Relaxed structures: P63/mmc Be(10-10) on I41/a CaMoO4(112)

6 cells of Be(10-10) on 1 of CaMoO4(112), with [1-210] along [11-1]; the film is strained by +3.1% and −0.5% in the plane and +0.0% along its normal. The learned potential PET-MAD placed the film on the substrate, for up to three pairs of terminations. DFT then relaxed up to 6 Å on each side of the interface, with the rest of the substrate held and the rest of the film rigid, and the same atoms of each slab alone.

The interface (Be72Ca12Mo12O48), relaxed in r2SCAN+rVV10:
144
Lattice="6.7466 0 0 0 7.3669 0 0 0 43.2" pbc="T T F"
O 0.285 5.673 6.543
O 3.98 5.946 7.421
O 1.812 0.419 7.632
O 4.414 1.514 7.828
Mo 3.428 0.049 8.207
Mo 0.093 5.457 8.207
Ca 6.725 1.691 8.4
Ca 3.581 3.761 8.36
O 5.882 3.93 8.387
O 1.693 5.052 8.911
O 6.147 6.93 9.009
O 2.087 2.25 9.587
O 3.428 7.096 9.979
O 6.048 2.196 10.559
O 3.881 4.05 10.653
O 6.459 5.115 11.086
Mo 2.087 1.847 11.323
Ca 2.083 5.545 11.303
Ca 5.431 7.329 11.321
Mo 5.467 3.674 11.359
O 1.089 0.394 11.551
O 3.683 1.529 12.034
O 1.447 3.289 12.141
O 4.102 5.852 12.684
O 5.434 3.356 13.097
O 1.346 5.91 13.631
O 5.854 0.327 13.741
O 1.703 1.457 14.18
Mo 0.714 0 14.434
Ca 4.087 1.842 14.434
Ca 0.714 3.683 14.434
Mo 4.087 5.525 14.434
O 3.097 4.068 14.688
O 5.693 5.198 15.126
O 3.455 6.983 15.237
O 6.113 2.169 15.77
O 0.698 7.04 16.183
O 3.357 2.226 16.717
O 1.118 4.011 16.827
O 3.714 5.141 17.265
Ca 2.724 0 17.52
Mo 6.098 1.842 17.52
Mo 2.724 3.683 17.52
Ca 6.098 5.525 17.52
O 5.108 0.384 17.774
O 0.958 1.515 18.212
O 5.465 3.299 18.323
O 1.377 5.852 18.856
O 2.709 3.356 19.269
O 5.471 5.92 19.836
O 3.183 0.336 19.881
O 5.742 1.495 20.4
Mo 4.773 0.014 20.603
Ca 1.388 1.868 20.586
Ca 4.709 3.705 20.561
Mo 1.348 5.573 20.615
O 0.417 4.057 21.054
O 2.968 5.25 21.245
O 0.814 7.082 21.395
O 3.334 2.163 21.915
O 4.748 7.038 22.345
O 5.123 4.242 22.803
O 0.903 2.223 23.021
Mo 0.033 3.803 23.32
O 1.023 5.322 23.419
Ca 0.115 0.136 23.632
Ca 3.344 5.575 23.615
Mo 3.391 1.925 23.674
O 5.072 1.675 24.009
O 2.635 0.356 24.361
O 2.953 3.474 24.541
O 6.392 3.748 25.156
Be 2.873 0.148 26.066
Be 2.95 3.651 26.165
Be 5.282 3.703 26.325
Be 0.663 3.718 26.388
Be 5.235 0.067 26.485
Be 0.642 0.071 26.588
Be 1.851 5.616 26.944
Be 4.044 5.619 26.901
Be 4.048 1.855 27.046
Be 6.308 5.656 27.04
Be 6.316 1.826 27.099
Be 1.835 1.867 27.055
Be 1.829 3.744 28.224
Be 4.074 3.739 28.198
Be 1.853 0.056 28.316
Be 4.054 0.054 28.305
Be 6.317 3.736 28.282
Be 6.302 0.056 28.438
Be 0.714 5.59 28.928
Be 2.945 5.574 28.926
Be 5.174 5.587 28.93
Be 0.713 1.884 28.967
Be 2.948 1.906 28.965
Be 5.172 1.889 28.972
Be 0.699 3.743 30.247
Be 5.188 3.745 30.239
Be 0.704 0.049 30.31
Be 2.945 0.047 30.27
Be 5.186 0.05 30.303
Be 2.944 3.748 30.252
Be 1.82 1.897 30.912
Be 4.069 1.897 30.912
Be 6.318 1.897 30.912
Be 1.82 5.58 30.912
Be 4.069 5.58 30.912
Be 6.318 5.58 30.912
Be 1.82 0.055 32.217
Be 4.069 0.055 32.217
Be 6.318 0.055 32.217
Be 1.82 3.739 32.217
Be 4.069 3.739 32.217
Be 6.318 3.739 32.217
Be 0.696 1.897 32.835
Be 2.945 1.897 32.835
Be 5.194 1.897 32.835
Be 0.696 5.58 32.835
Be 2.945 5.58 32.835
Be 5.194 5.58 32.835
Be 0.696 0.055 34.167
Be 2.945 0.055 34.167
Be 5.194 0.055 34.167
Be 0.696 3.738 34.167
Be 2.945 3.738 34.167
Be 5.194 3.738 34.167
Be 1.819 1.896 34.76
Be 4.068 1.896 34.76
Be 6.317 1.896 34.76
Be 1.819 5.579 34.76
Be 4.068 5.579 34.76
Be 6.317 5.579 34.76
Be 1.821 0.058 36.135
Be 4.07 0.058 36.135
Be 6.319 0.058 36.135
Be 1.821 3.742 36.135
Be 4.07 3.742 36.135
Be 6.319 3.742 36.135
Be 0.699 1.901 36.657
Be 2.948 1.901 36.657
Be 5.197 1.901 36.657
Be 0.699 5.584 36.657
Be 2.948 5.584 36.657
Be 5.197 5.584 36.657

The strained slab of P63/mmc Be(10-10) alone (Be72), relaxed in r2SCAN+rVV10:
72
Lattice="6.7466 0 0 0 7.3669 0 0 0 24" pbc="T T F"
Be 0.687 0.047 6.922
Be 2.936 0.047 6.922
Be 5.185 0.047 6.922
Be 0.688 3.73 6.923
Be 2.937 3.73 6.923
Be 5.186 3.73 6.923
Be 1.812 1.888 7.404
Be 4.061 1.888 7.404
Be 6.309 1.888 7.404
Be 1.812 5.572 7.404
Be 4.06 5.572 7.404
Be 6.309 5.572 7.404
Be 1.811 0.046 8.8
Be 4.06 0.046 8.8
Be 6.309 0.046 8.8
Be 1.812 3.729 8.8
Be 4.06 3.729 8.8
Be 6.309 3.729 8.8
Be 0.687 1.887 9.371
Be 2.936 1.887 9.371
Be 5.184 1.887 9.371
Be 0.687 5.571 9.371
Be 2.936 5.571 9.371
Be 5.184 5.571 9.371
Be 0.687 0.045 10.726
Be 2.936 0.045 10.726
Be 5.185 0.045 10.726
Be 0.687 3.729 10.726
Be 2.936 3.729 10.726
Be 5.185 3.729 10.726
Be 1.812 1.887 11.348
Be 4.061 1.887 11.348
Be 6.309 1.887 11.348
Be 1.812 5.57 11.348
Be 4.061 5.57 11.348
Be 6.309 5.57 11.348
Be 1.812 0.045 12.653
Be 4.061 0.045 12.653
Be 6.309 0.045 12.653
Be 1.812 3.729 12.653
Be 4.061 3.729 12.653
Be 6.309 3.729 12.653
Be 0.688 1.887 13.271
Be 2.936 1.887 13.271
Be 5.185 1.887 13.271
Be 0.688 5.571 13.271
Be 2.936 5.571 13.271
Be 5.185 5.571 13.271
Be 0.687 0.045 14.603
Be 2.936 0.045 14.603
Be 5.185 0.045 14.603
Be 0.687 3.728 14.603
Be 2.936 3.728 14.603
Be 5.185 3.728 14.603
Be 1.811 1.886 15.196
Be 4.06 1.886 15.196
Be 6.309 1.886 15.196
Be 1.811 5.569 15.196
Be 4.06 5.569 15.196
Be 6.309 5.569 15.196
Be 1.812 0.049 16.57
Be 4.061 0.049 16.57
Be 6.31 0.049 16.57
Be 1.812 3.732 16.57
Be 4.061 3.732 16.57
Be 6.31 3.732 16.57
Be 0.69 1.891 17.093
Be 2.939 1.891 17.093
Be 5.188 1.891 17.093
Be 0.69 5.574 17.093
Be 2.939 5.574 17.093
Be 5.188 5.574 17.093
